Relaxed surfaces of BaBe13 (Fm-3c)

Miller indices refer to the conventional cell with roughly a = 10.6 Å. A slab's termination, or an adsorbate's site, needn't be the most stable one. Unless it was free, the lattice is the bulk crystal's, which may come from another functional.

A (100) slab (4 Ba and 52 Be atoms), relaxed in r2SCAN:
56
Lattice="7.5126 0 0 0 7.5126 0 0 0 26.4245" pbc="T T F"
Ba 3.756 0 7.507
Be 6.766 0.764 8.816
Be 2.992 3.009 8.816
Be 4.521 4.503 8.816
Be 0.747 6.748 8.816
Be 1.334 1.325 9.427
Be 5.081 2.422 9.427
Be 2.431 5.091 9.427
Be 6.178 6.188 9.427
Be 5.367 0.507 10.489
Be 3.249 1.611 10.489
Be 7.018 2.144 10.509
Be 1.612 3.262 10.509
Be 5.901 4.251 10.509
Be 0.495 5.368 10.509
Be 4.264 5.902 10.489
Be 2.146 7.005 10.489
Be 0 0 10.601
Be 3.756 3.756 10.601
Be 1.312 1.321 11.699
Be 5.078 2.444 11.699
Be 2.435 5.068 11.699
Be 6.2 6.191 11.699
Be 6.711 0.803 12.409
Be 2.953 2.954 12.409
Be 4.559 4.558 12.409
Be 0.802 6.71 12.409
Ba 3.756 0 13.201
Ba 0 3.756 13.223
Be 0.803 0.802 14.015
Be 4.558 2.953 14.015
Be 2.954 4.559 14.015
Be 6.71 6.711 14.015
Be 6.191 1.312 14.726
Be 2.444 2.435 14.726
Be 5.068 5.078 14.726
Be 1.321 6.2 14.726
Be 0 0 15.823
Be 3.756 3.756 15.823
Be 2.144 0.495 15.915
Be 4.251 1.612 15.915
Be 0.507 2.146 15.936
Be 5.902 3.249 15.936
Be 1.611 4.264 15.936
Be 7.005 5.367 15.936
Be 3.262 5.901 15.915
Be 5.368 7.018 15.915
Be 6.188 1.334 16.997
Be 2.422 2.431 16.997
Be 5.091 5.081 16.997
Be 1.325 6.178 16.997
Be 0.764 0.747 17.609
Be 4.503 2.992 17.609
Be 3.009 4.521 17.609
Be 6.748 6.766 17.609
Ba 0 3.756 18.917

A (111) slab (8 Ba and 104 Be atoms), relaxed in r2SCAN:
112
Lattice="7.5126 0 0 0 13.0123 0 0 0 28.0681" pbc="T T F"
Be 3.735 2.173 8.171
Be 3.177 0.143 8.582
Be 5.758 2.703 8.608
Be 2.244 3.655 8.576
Ba 7.458 12.995 8.641
Ba 3.792 6.51 8.66
Be 7.262 7.423 8.818
Be 1.205 9.07 8.805
Be 6.571 9.525 8.833
Be 0.346 3.155 9.336
Be 2.518 11.04 9.338
Be 6.25 4.549 9.399
Be 0.798 5.341 9.352
Be 4.337 9.662 9.423
Be 4.544 11.802 9.377
Be 4.682 1.094 9.695
Be 2.336 1.881 9.699
Be 4.186 3.535 9.706
Be 0.465 10.409 10.148
Be 1.287 7.445 10.157
Be 5.812 8.179 10.169
Be 6.225 2.605 10.648
Be 2.072 4.066 10.612
Be 6.759 6.257 10.598
Be 2.484 9.238 10.577
Be 5.855 10.572 10.615
Be 2.911 12.817 10.627
Be 7.489 4.318 11.048
Be 3.781 10.865 11.057
Be 0.775 2.311 11.368
Be 5.363 4.676 11.381
Be 5.15 12.545 11.353
Be 1.319 5.899 11.511
Be 4.434 8.904 11.506
Be 1.756 11.235 11.511
Be 5.032 6.785 12.161
Be 2.829 7.493 12.167
Be 7.129 11.758 12.167
Be 1.327 0.225 12.279
Be 6.719 1.01 12.278
Be 3.279 5.274 12.254
Ba 3.77 2.183 12.489
Ba 7.501 8.668 12.511
Be 6.703 3.271 12.713
Be 1.303 4.132 12.727
Be 6.99 5.526 12.73
Be 2.946 9.825 12.745
Be 5.071 10.685 12.733
Be 3.291 12.114 12.738
Be 0.808 1.97 13.627
Be 5.041 4.868 13.611
Be 1.618 6.192 13.645
Be 4.53 8.501 13.644
Be 1.355 11.315 13.65
Be 5.438 12.707 13.607
Be 3.718 6.542 14.016
Be 0.038 12.977 14.052
Be 2.138 0.314 14.423
Be 2.948 4.536 14.441
Be 2.401 8.204 14.419
Be 6.739 11.017 14.424
Be 6.228 1.638 14.458
Be 5.831 6.812 14.461
Be 4.279 0.981 15.338
Be 2.453 2.374 15.341
Be 0.465 7.404 15.33
Be 6.198 8.833 15.335
Be 0.81 9.694 15.323
Be 4.566 3.235 15.355
Ba 7.499 4.324 15.579
Ba 3.768 10.85 15.558
Be 0.477 1.232 15.814
Be 4.55 5.496 15.79
Be 2.429 6.281 15.789
Be 4.14 7.76 15.901
Be 0.928 12.026 15.901
Be 6.237 12.734 15.907
Be 2.438 0.607 16.557
Be 2 8.284 16.557
Be 6.835 10.614 16.562
Be 5.906 1.83 16.687
Be 2.982 4.196 16.7
Be 6.119 6.973 16.715
Be 3.78 2.188 17.021
Be 7.488 8.654 17.011
Be 5.044 3.901 17.42
Be 0.846 6.701 17.441
Be 4.51 0.249 17.47
Be 1.685 2.44 17.456
Be 5.414 8.947 17.453
Be 1.272 10.28 17.492
Be 3.291 9.11 17.92
Be 5.457 11.34 17.899
Be 2.469 12.073 17.911
Be 7.083 2.971 18.362
Be 1.421 4.625 18.37
Be 6.587 5.412 18.373
Be 6.932 9.857 18.646
Be 2.958 1.165 18.716
Be 5.019 1.957 18.669
Be 3.41 3.351 18.732
Be 6.725 7.716 18.692
Be 1.238 8.479 18.73
Be 4.698 9.993 19.236
Be 4.007 12.095 19.25
Be 2.551 10.449 19.263
Ba 3.811 6.523 19.427
Ba 7.477 13.008 19.408
Be 1.512 2.851 19.492
Be 5.511 3.803 19.46
Be 0.579 6.363 19.486
Be 0.021 4.333 19.897

A (210) slab (10 Ba and 130 Be atoms), relaxed in r2SCAN with the first 51 atoms held:
140
Lattice="10.6245 0 0 -5.3122 11.8785 0 0 0 27.6617" pbc="T T F"
Ba 2.656 1.188 11.658
Ba 7.968 1.188 11.658
Be 0 11.351 11.703
Be -1.849 10.013 11.825
Be 1.849 10.013 11.825
Be -1.142 7.849 12.019
Be 1.142 7.849 12.019
Be -1.142 3.925 12.124
Be 1.142 3.925 12.124
Be 0 5.894 12.318
Be -3.463 8.481 12.335
Be 3.463 8.481 12.335
Be 5.312 4.946 12.635
Be 5.312 11.667 12.651
Be 0 9.503 12.846
Be 5.312 9.503 12.846
Be 5.312 7.338 13.04
Be 0 2.181 13.057
Be 5.312 1.233 13.373
Be -3.463 10.524 13.357
Be 3.463 10.524 13.357
Be 4.17 3.203 13.568
Be 6.454 3.203 13.568
Be -1.142 11.157 13.673
Be 1.142 11.157 13.673
Be -1.849 8.992 13.867
Be 1.849 8.992 13.867
Ba -2.656 5.939 14.034
Ba 2.656 5.939 14.034
Be 0 7.655 13.989
Be 0 4.224 14.079
Be 1.849 2.886 14.2
Be 8.776 2.886 14.2
Be 1.142 0.722 14.395
Be 9.483 0.722 14.395
Be 4.17 8.676 14.5
Be 6.454 8.676 14.5
Be 3.463 1.354 14.711
Be 7.161 1.354 14.711
Be 5.312 10.646 14.694
Be 5.312 4.54 15.027
Be 0 9.697 15.01
Be 0 2.376 15.222
Be 5.312 2.376 15.222
Be 5.312 0.211 15.416
Be 5.312 6.933 15.433
Be 3.463 3.397 15.732
Be 7.161 3.397 15.732
Be 0 5.984 15.749
Be -1.142 7.954 15.944
Be 1.142 7.954 15.944
Be 0 0.044 8.21
Be 5.312 0.003 8.202
Be 5.312 2.105 8.175
Be 5.312 4.575 8.468
Ba -2.744 8.333 8.624
Ba 2.744 8.333 8.624
Be 3.423 1.059 8.722
Be 7.202 1.059 8.722
Be 0 3.591 8.73
Be 0 9.818 8.735
Be -1.072 5.484 8.927
Be 1.072 5.484 8.927
Be 1.103 1.704 8.975
Be 9.521 1.704 8.975
Be -3.481 11.488 9.252
Be 3.481 11.488 9.252
Be 5.312 6.506 9.423
Be 5.312 10.214 9.407
Be 3.436 5.252 9.5
Be 7.188 5.252 9.5
Be 4.136 3.127 9.622
Be 6.488 3.127 9.622
Be -1.216 11.07 9.846
Be 1.216 11.07 9.846
Be 1.873 3.713 9.921
Be 8.751 3.713 9.921
Be 5.312 1.146 10.091
Be 0 6.997 10.221
Be 0 0.247 10.442
Be 0 4.747 10.541
Be 5.312 4.759 10.539
Be 0 2.588 10.718
Be 0 9.265 10.704
Be -1.877 5.845 10.923
Be 1.877 5.845 10.923
Be 5.312 8.366 10.906
Be -4.117 10.308 11.18
Be 4.117 10.308 11.18
Be 4.153 6.456 11.286
Be 6.471 6.456 11.286
Be 3.446 4.243 11.49
Be 7.179 4.243 11.49
Be 5.312 2.922 11.65
Be -1.164 3.996 16.134
Be 1.164 3.996 16.134
Be 0 0.516 16.322
Be 1.862 1.866 16.285
Be 8.762 1.866 16.285
Be 5.312 8.923 16.414
Ba -2.681 10.659 16.38
Ba 2.681 10.659 16.38
Be 3.44 7.603 16.577
Be 7.185 7.603 16.577
Be 4.11 1.566 16.849
Be 6.514 1.566 16.849
Be 4.137 5.398 16.782
Be 6.488 5.398 16.782
Be 5.312 3.499 17.138
Be -1.872 6.049 17.13
Be 1.872 6.049 17.13
Be 0 9.313 17.338
Be 0 2.493 17.401
Be 0 7.175 17.541
Be 5.312 7.106 17.554
Be 0 11.663 17.712
Be 0 4.98 17.781
Be -1.926 8.178 18.194
Be 1.926 8.178 18.194
Be 5.312 10.617 18.24
Be 1.085 0.719 18.269
Be 9.54 0.719 18.269
Be 4.188 8.722 18.447
Be 6.436 8.722 18.447
Be 5.312 1.711 18.562
Be 5.312 5.216 18.629
Be 3.43 6.578 18.572
Be 7.194 6.578 18.572
Be 3.466 0.392 18.699
Be 7.159 0.392 18.699
Be -1.088 10.206 19.029
Be 1.088 10.206 19.029
Be -1.061 6.386 19.143
Be 1.061 6.386 19.143
Be -3.288 10.712 19.101
Be 3.288 10.712 19.101
Ba 2.568 3.484 19.34
Ba 8.057 3.484 19.34
Be 0 8.323 19.339
Be 5.312 7.049 19.582

A (100) slab (4 Ba and 52 Be atoms), relaxed in r2SCAN with the first 18 atoms held:
56
Lattice="7.5126 0 0 0 7.5126 0 0 0 25.6172" pbc="T T F"
Be 6.205 1.307 11.698
Be 2.449 2.449 11.698
Be 5.064 5.064 11.698
Be 1.307 6.205 11.698
Be 0.807 0.807 12.405
Be 4.564 2.949 12.405
Be 2.949 4.564 12.405
Be 6.705 6.705 12.405
Ba 3.756 0 13.212
Ba 0 3.756 13.212
Be 6.705 0.807 14.019
Be 2.949 2.949 14.019
Be 4.564 4.564 14.019
Be 0.807 6.705 14.019
Be 1.307 1.307 14.726
Be 5.064 2.449 14.726
Be 2.449 5.064 14.726
Be 6.205 6.205 14.726
Ba 3.756 0 7.543
Ba 0 3.756 7.543
Be 0.762 0.762 8.801
Be 4.518 2.995 8.801
Be 2.995 4.518 8.801
Be 6.751 6.751 8.801
Be 6.18 1.333 9.427
Be 2.423 2.423 9.427
Be 5.089 5.089 9.427
Be 1.333 6.18 9.427
Be 2.143 0.492 10.504
Be 4.248 1.613 10.504
Be 0.492 2.143 10.504
Be 5.899 3.264 10.504
Be 1.613 4.248 10.504
Be 7.021 5.37 10.504
Be 3.264 5.899 10.504
Be 5.37 7.021 10.504
Be 0 0 10.584
Be 3.756 3.756 10.584
Be 0 0 15.826
Be 3.756 3.756 15.826
Be 5.363 0.511 15.921
Be 3.246 1.606 15.921
Be 7.002 2.15 15.921
Be 1.606 3.246 15.921
Be 5.906 4.267 15.921
Be 0.511 5.363 15.921
Be 4.267 5.906 15.921
Be 2.15 7.002 15.921
Be 1.33 1.33 16.978
Be 5.087 2.426 16.978
Be 2.426 5.087 16.978
Be 6.182 6.182 16.978
Be 6.752 0.761 17.608
Be 2.996 2.996 17.608
Be 4.517 4.517 17.608
Be 0.761 6.752 17.608

A (311) slab (8 Ba and 104 Be atoms), relaxed in r2SCAN with the first 39 atoms held:
112
Lattice="7.5126 0 0 -3.7563 12.4583 0 0 0 28.5127" pbc="T T F"
Be 1.642 6.115 12.117
Be 0.807 10.579 12.178
Be 0.807 2.207 12.319
Be 2.449 3.993 12.38
Be -0.5 7.148 12.604
Ba 3.756 1.133 12.705
Be 3.256 7.576 12.806
Be -1.307 10.73 13.031
Be 0.807 0.058 13.091
Be 4.564 4.144 13.232
Be -2.115 8.608 13.293
Be 5.064 6.359 13.495
Be 0 9.061 13.506
Be 2.449 11.763 13.517
Be 2.115 9.513 13.719
Be 6.705 1.519 13.78
Be 2.949 5.605 13.921
Be 1.307 7.391 13.981
Be 4.256 10.545 14.206
Ba 0 4.53 14.307
Be 0.5 10.973 14.408
Be 1.307 1.669 14.632
Be 2.949 3.456 14.693
Be -0.807 7.542 14.834
Be -1.642 12.006 14.894
Be 0 0 15.108
Be 5.064 2.702 15.119
Be -1.307 9.756 15.096
Be 5.398 0.452 15.321
Be 4.564 4.916 15.381
Be 0.807 9.003 15.523
Be 2.449 10.789 15.583
Be 3.256 1.485 15.808
Ba 3.756 7.928 15.909
Be -0.5 1.913 16.009
Be 2.449 5.067 16.234
Be 0.807 6.853 16.294
Be -2.949 10.94 16.436
Be 1.642 2.946 16.496
Ba 3.766 3.427 7.546
Be 5.225 0.476 8.444
Be 6.796 2.264 8.433
Be 4.241 9.997 8.405
Be 2.172 10.859 8.634
Be 3.171 6.595 8.671
Be 0.057 11.328 8.657
Ba -0.069 6.828 8.804
Be 1.328 1.565 8.87
Be 2.563 8.711 8.907
Be -2.073 11.828 9.036
Be 0.797 3.668 9.06
Be 4.589 7.978 9.274
Be -1.366 9.775 9.327
Be 7.133 0.297 9.371
Be 3.279 0.795 9.589
Be 6.216 3.911 9.853
Be 4.605 5.721 9.915
Be 0.78 9.792 10.047
Be 5.38 1.849 10.065
Be 2.441 4.982 10.225
Be 0.011 2.255 10.384
Be 1.322 12.03 10.371
Be 2.173 2.751 10.489
Be 2.881 7.223 10.637
Be 1.339 0.599 10.841
Be -0.76 11.255 10.759
Be 4.269 3.767 10.946
Be 0.508 4.241 11.164
Ba 3.737 10.223 11.191
Be 5.101 7.32 11.429
Be -0.82 9.076 11.434
Be 5.894 5.239 11.641
Be 6.72 0.753 11.667
Be 6.205 2.971 11.899
Be 3.747 5.663 11.885
Be 1.279 8.331 11.865
Be 3.745 3.399 16.738
Be -1.319 6.081 16.725
Be 1.283 0.72 16.757
Be 5.9 3.817 16.984
Be -0.797 8.298 16.966
Be 5.105 1.727 17.182
Be 2.939 12.449 17.172
Be 0.524 4.801 17.442
Ba -0.012 11.278 17.416
Be 4.273 5.297 17.674
Be 1.354 8.438 17.809
Be 2.997 10.269 17.834
Be 2.869 1.839 17.983
Be 2.168 6.304 18.114
Be 0.023 6.788 18.23
Be -2.442 9.478 18.239
Be 2.445 4.083 18.388
Be -2.132 7.202 18.542
Be -2.981 11.722 18.564
Be 4.625 3.313 18.687
Be -1.285 5.128 18.757
Be 3.291 8.244 19.021
Be 4.584 1.084 19.329
Be -0.389 8.764 19.302
Be 2.382 11.746 19.276
Be 0.811 5.374 19.534
Be 1.696 9.679 19.582
Be 2.554 0.343 19.661
Be 1.34 7.478 19.776
Ba -0.093 2.247 19.893
Be 3.202 2.485 19.931
Be 3.795 10.182 19.914
Be -1.594 10.663 19.964
Be -0.721 6.755 20.167
Be -2.318 8.562 20.154
Be 0.47 11.515 20.201

A (210) slab (10 Ba and 130 Be atoms), relaxed in r2SCAN with the first 50 atoms held:
140
Lattice="10.6245 0 0 -5.3122 11.8785 0 0 0 27.3792" pbc="T T F"
Be 3.463 1.354 11.63
Be 7.161 1.354 11.63
Be 5.312 10.646 11.613
Be 5.312 4.54 11.946
Be 0 9.697 11.929
Be 0 2.376 12.141
Be 5.312 2.376 12.141
Be 5.312 0.211 12.335
Be 5.312 6.933 12.352
Be 3.463 3.397 12.651
Be 7.161 3.397 12.651
Be 0 5.984 12.668
Be -1.142 7.954 12.863
Be 1.142 7.954 12.863
Be -1.142 4.029 12.968
Be 1.142 4.029 12.968
Be 1.849 1.865 13.162
Be 8.776 1.865 13.162
Be 0 0.528 13.284
Ba -2.656 10.691 13.329
Ba 2.656 10.691 13.329
Be 5.312 8.975 13.373
Be 3.463 7.638 13.495
Be 7.161 7.638 13.495
Be 4.17 5.473 13.69
Be 6.454 5.473 13.69
Be 4.17 1.549 13.794
Be 6.454 1.549 13.794
Be 5.312 3.519 13.989
Be -1.849 6.106 14.006
Be 1.849 6.106 14.006
Be 0 2.57 14.305
Be 0 9.291 14.322
Be 0 7.127 14.516
Be 5.312 7.127 14.516
Be 0 4.963 14.711
Be 0 11.684 14.728
Be -1.849 8.148 15.027
Be 1.849 8.148 15.027
Be 5.312 10.736 15.044
Be 1.142 0.827 15.238
Be 9.483 0.827 15.238
Be 4.17 8.781 15.343
Be 6.454 8.781 15.343
Be 3.463 6.616 15.538
Be 7.161 6.616 15.538
Be 5.312 1.848 15.749
Ba 2.656 3.564 15.704
Ba 7.968 3.564 15.704
Be 5.312 5.279 15.659
Ba 2.543 1.277 8.047
Ba 8.082 1.277 8.047
Be 5.312 8.309 8.038
Be -2.004 5.87 8.266
Be 2.004 5.87 8.266
Be 4.214 6.423 8.34
Be 6.41 6.423 8.34
Be -4.246 10.244 8.251
Be 4.246 10.244 8.251
Be 3.461 4.343 8.666
Be 7.163 4.343 8.666
Be 5.312 2.995 8.79
Be 0 11.409 8.794
Be -1.938 10.048 8.869
Be 1.938 10.048 8.869
Be -1.177 7.833 8.987
Be 1.177 7.833 8.987
Be -1.089 4.006 9.105
Be 1.089 4.006 9.105
Be 0 5.989 9.154
Be -3.411 8.457 9.206
Be 3.411 8.457 9.206
Be 5.312 4.941 9.628
Be 5.312 11.639 9.607
Be 0 9.524 9.666
Be 5.312 9.449 9.847
Be 0 2.254 9.974
Be 5.312 7.312 10.04
Be 5.312 1.253 10.234
Be -3.472 10.58 10.285
Be 3.472 10.58 10.285
Be 4.117 3.178 10.513
Be 6.507 3.178 10.513
Be -1.18 11.213 10.578
Be 1.18 11.213 10.578
Be -1.863 9.036 10.793
Be 1.863 9.036 10.793
Be 0 4.245 11.036
Ba -2.646 5.953 10.995
Ba 2.646 5.953 10.995
Be 0 7.713 10.957
Be 1.866 2.875 11.076
Be 8.758 2.875 11.076
Be 1.164 0.751 11.237
Be 9.46 0.751 11.237
Be 4.169 8.665 11.457
Be 6.455 8.665 11.457
Be 3.449 0.514 15.878
Be 7.175 0.514 15.878
Be -1.156 10.173 16.082
Be 1.156 10.173 16.082
Be -1.193 6.318 16.173
Be 1.193 6.318 16.173
Be -3.425 10.79 16.434
Be 3.425 10.79 16.434
Be 0 8.26 16.455
Be 0 2.151 16.634
Be 5.312 7.401 16.714
Be 0 -0.001 16.828
Be 5.312 0.001 16.828
Be 0 4.485 16.914
Be 5.312 9.708 16.976
Be 5.312 3.607 17.28
Be 1.865 1.004 17.439
Be 8.76 1.004 17.439
Be 4.173 5.603 17.548
Be 6.452 5.603 17.548
Be 4.127 1.629 17.761
Be 6.498 1.629 17.761
Be 0 6.392 17.934
Be 0 10.136 17.94
Be -1.872 11.369 17.88
Be 1.872 11.369 17.88
Be -1.837 5.134 18.101
Be 1.837 5.134 18.101
Be -1.106 3.033 18.379
Be 1.106 3.033 18.379
Be -4.252 11.056 18.439
Be 4.252 11.056 18.439
Be 0 1.148 18.612
Be 3.434 3.716 18.656
Be 7.191 3.716 18.656
Be 5.312 6.99 18.848
Ba -2.45 8.223 18.833
Ba 2.45 8.223 18.833
Be 5.312 0.17 18.905
Be 5.312 9.135 18.986
Be 0 4.69 19.145
Be 5.312 2.652 19.205
Be 5.312 4.766 19.186

A (211) slab (10 Ba and 130 Be atoms), relaxed in r2SCAN:
140
Lattice="7.5126 0 0 0 18.4021 0 0 0 26.7254" pbc="T T F"
Be 2.872 7.922 8.24
Be 0.636 10.568 8.174
Ba 3.872 10.959 8.326
Ba 3.818 1.517 8.468
Be 7.072 14.057 8.53
Be 0.397 4.938 8.566
Be 5.826 5.708 8.88
Be 3.722 6.155 8.948
Be 5.03 7.812 8.941
Be 1.23 12.721 8.85
Be 1.624 14.867 8.889
Be 6.763 11.895 8.967
Be 3.728 15.31 8.982
Be 2.333 16.934 9.019
Be 0.781 2.767 9.084
Be 6.243 3.602 9.128
Be 6.643 9.619 9.238
Be 0.824 0.343 9.274
Be 2.35 4.485 9.31
Be 1.654 6.582 9.394
Be 1.316 8.851 9.422
Be 5.168 13.677 9.405
Be 5.866 15.744 9.437
Be 6.23 17.92 9.628
Be 7.033 7.444 9.846
Be 0.418 16.618 9.906
Be 6.75 1.665 10.101
Be 4.454 4.472 10.069
Be 3.01 13.595 10.127
Be 0.882 10.965 10.217
Be 4.281 17.054 10.22
Be 3.239 7.922 10.3
Be 5.03 6.576 10.755
Be 5.365 8.837 10.838
Be 2.473 15.736 10.785
Be 2.185 18.004 10.866
Be 1.373 1.705 10.969
Be 2.944 5.758 11.017
Be 6.177 10.945 10.992
Be 4.542 14.914 11.047
Be 0.029 9.211 11.122
Be 0.022 18.394 11.185
Be 2.927 3.438 11.304
Ba 7.499 4.657 11.328
Be 1.323 7.522 11.338
Ba 0.039 13.817 11.344
Be 5.365 0.438 11.403
Be 2.161 9.647 11.445
Be 4.584 12.671 11.391
Be 6.198 16.661 11.409
Be 5.06 2.683 11.466
Be 2.489 11.862 11.62
Be 3.303 1.347 12.042
Be 4.239 10.554 12.092
Be 6.723 7.497 12.234
Be 0.829 16.681 12.238
Be 4.525 4.824 12.305
Be 7.011 1.735 12.358
Be 0.538 10.926 12.413
Be 2.983 14.004 12.383
Be 1.358 0.409 12.812
Be 6.202 9.614 12.814
Be 1.693 2.644 13.012
Be 0.812 8.789 13.121
Be 5.849 11.832 13.077
Be 6.718 17.987 13.121
Be 2.45 4.785 13.23
Be 3.769 3.073 13.318
Be 5.077 13.986 13.277
Be 5.077 1.349 13.448
Ba 3.77 7.668 13.363
Be 3.769 12.262 13.408
Ba 3.787 16.869 13.363
Be 2.45 10.55 13.496
Be 5.849 3.503 13.648
Be 0.812 6.547 13.605
Be 6.718 15.75 13.605
Be 1.693 12.691 13.713
Be 6.202 5.721 13.911
Be 1.358 14.927 13.914
Be 2.983 1.331 14.343
Be 0.538 4.409 14.313
Be 4.525 10.511 14.421
Be 7.011 13.601 14.367
Be 6.723 7.838 14.492
Be 0.829 17.057 14.487
Be 4.239 4.781 14.634
Be 3.303 13.988 14.683
Be 2.489 3.473 15.106
Be 4.584 2.664 15.335
Be 2.161 5.688 15.28
Be 5.06 12.652 15.259
Be 5.365 14.897 15.323
Be 6.198 17.076 15.317
Ba 0.039 1.518 15.382
Be 1.323 7.813 15.387
Ba 7.499 10.678 15.398
Be 2.927 11.897 15.422
Be 0.022 15.343 15.54
Be 0.029 6.124 15.603
Be 4.542 0.421 15.678
Be 6.177 4.39 15.734
Be 2.944 9.577 15.708
Be 1.373 13.63 15.757
Be 5.365 6.498 15.888
Be 2.185 15.733 15.86
Be 2.473 18.001 15.94
Be 5.03 8.759 15.971
Be 3.239 7.413 16.426
Be 0.882 4.37 16.509
Be 4.281 16.684 16.506
Be 3.01 1.74 16.599
Be 6.75 13.67 16.624
Be 4.454 10.863 16.657
Be 0.418 17.12 16.82
Be 7.033 7.891 16.879
Be 6.23 15.818 17.098
Be 5.168 1.658 17.321
Be 1.316 6.484 17.304
Be 1.654 8.753 17.331
Be 5.866 17.993 17.289
Be 2.35 10.85 17.416
Be 6.643 5.716 17.488
Be 0.824 14.993 17.451
Be 6.243 11.734 17.598
Be 0.781 12.568 17.641
Be 3.728 0.025 17.743
Be 2.333 16.803 17.707
Be 1.624 0.468 17.837
Be 6.763 3.44 17.758
Be 5.03 7.523 17.784
Be 3.722 9.18 17.778
Be 5.826 9.627 17.845
Be 1.23 2.614 17.875
Be 7.072 1.278 18.195
Be 0.397 10.397 18.159
Ba 3.818 13.818 18.258
Ba 3.872 4.376 18.4
Be 2.872 7.413 18.486
Be 0.636 4.767 18.551
